Relaxed crystal structures

Ca6PbN2Se (Fm-3m), relaxed in HSE06:
{"group": "Fm-3m", "cell": {"a": 9.668}, "sites": [["Pb", "4a", 0, 0, 0], ["Se", "4b", 0.5, 0.5, 0.5], ["N", "8c", 0.25, 0.25, 0.25], ["Ca", "24d", 0, 0.25, 0.25]]}

Ba6N2Se3 (R-3c), relaxed in HSE06:
{"group": "R-3c", "cell": {"a": 12.748, "c": 14.339}, "sites": [["Ba", "36f", 0.1739, 0.0301, 0.1191], ["N", "6a", 0, 0, 0.25], ["N", "6b", 0, 0, 0], ["Se", "18e", 0.3888, 0, 0.25]]}

Ba2CuNSe (P4/mmm), relaxed in HSE06:
{"group": "P4/mmm", "cell": {"a": 5.634, "c": 3.832}, "sites": [["N", "1a", 0, 0, 0], ["Cu", "1b", 0, 0, 0.5], ["Ba", "2f", 0, 0.5, 0], ["Se", "1d", 0.5, 0.5, 0.5]]}

BiThNSe2 (P4/nmm), relaxed in HSE06:
{"group": "P4/nmm", "origin": 2, "cell": {"a": 4.096, "c": 14.889}, "sites": [["Th", "2c", 0.25, 0.25, 0.0767], ["Bi", "2c", 0.25, 0.25, 0.6351], ["Se", "2c", 0.25, 0.25, 0.3978], ["Se", "2c", 0.25, 0.25, 0.8121], ["N", "2a", 0.75, 0.25, 0]]}

Sr4SbNSe (I4mm), relaxed in HSE06:
{"group": "I4mm", "cell": {"a": 4.993, "c": 16.773}, "sites": [["N", "2a", 0, 0, 0], ["Sr", "4b", 0, 0.5, -0.0176], ["Sr", "2a", 0, 0, 0.1437], ["Sr", "2a", 0, 0, 0.8118], ["Sb", "2a", 0, 0, 0.3417], ["Se", "2a", 0, 0, 0.6222]]}

Ba4BiNSe (I4mm), relaxed in HSE06:
{"group": "I4mm", "cell": {"a": 5.228, "c": 18.484}, "sites": [["N", "2a", 0, 0, 0], ["Ba", "4b", 0, 0.5, -0.0292], ["Ba", "2a", 0, 0, 0.1308], ["Ba", "2a", 0, 0, 0.7867], ["Bi", "2a", 0, 0, 0.3293], ["Se", "2a", 0, 0, 0.6078]]}

ThSnNSeI (P4/nmm), relaxed in HSE06:
{"group": "P4/nmm", "origin": 2, "cell": {"a": 4.168, "c": 17.517}, "sites": [["Th", "2c", 0.25, 0.25, 0.0628], ["Sn", "2c", 0.25, 0.25, 0.5809], ["Se", "2c", 0.25, 0.25, 0.4266], ["I", "2c", 0.25, 0.25, 0.8239], ["N", "2a", 0.75, 0.25, 0]]}

ThSnNSeI (Pmmn), relaxed in HSE06:
{"group": "Pmmn", "origin": 2, "cell": {"a": 4.166, "b": 4.163, "c": 16.685}, "sites": [["Th", "2a", 0.25, 0.25, 0.066], ["I", "2a", 0.25, 0.25, 0.8148], ["N", "2b", 0.25, 0.75, 0], ["Sn", "2b", 0.25, 0.75, 0.5876], ["Se", "2b", 0.25, 0.75, 0.4259]]}

Mg6GeN2Se (Fm-3m), relaxed in r2SCAN:
{"group": "Fm-3m", "cell": {"a": 8.452}, "sites": [["Ge", "4a", 0, 0, 0], ["Se", "4b", 0.5, 0.5, 0.5], ["N", "8c", 0.25, 0.25, 0.25], ["Mg", "24d", 0, 0.25, 0.25]]}

Sr6GeN2Se (Pmn21), relaxed in HSE06:
{"group": "Pmn2_1", "cell": {"a": 10.227, "b": 7.276, "c": 7.19}, "sites": [["Ge", "2a", 0, 0.7812, 0.995], ["Se", "2a", 0, 0.2905, 0.5102], ["N", "4b", 0.7492, 0.7499, 0.4999], ["Sr", "2a", 0, 0.237, 0.062], ["Sr", "2a", 0, 0.7332, 0.4398], ["Sr", "4b", 0.7816, 0.0384, 0.7112], ["Sr", "4b", 0.7173, 0.4633, 0.2867]]}
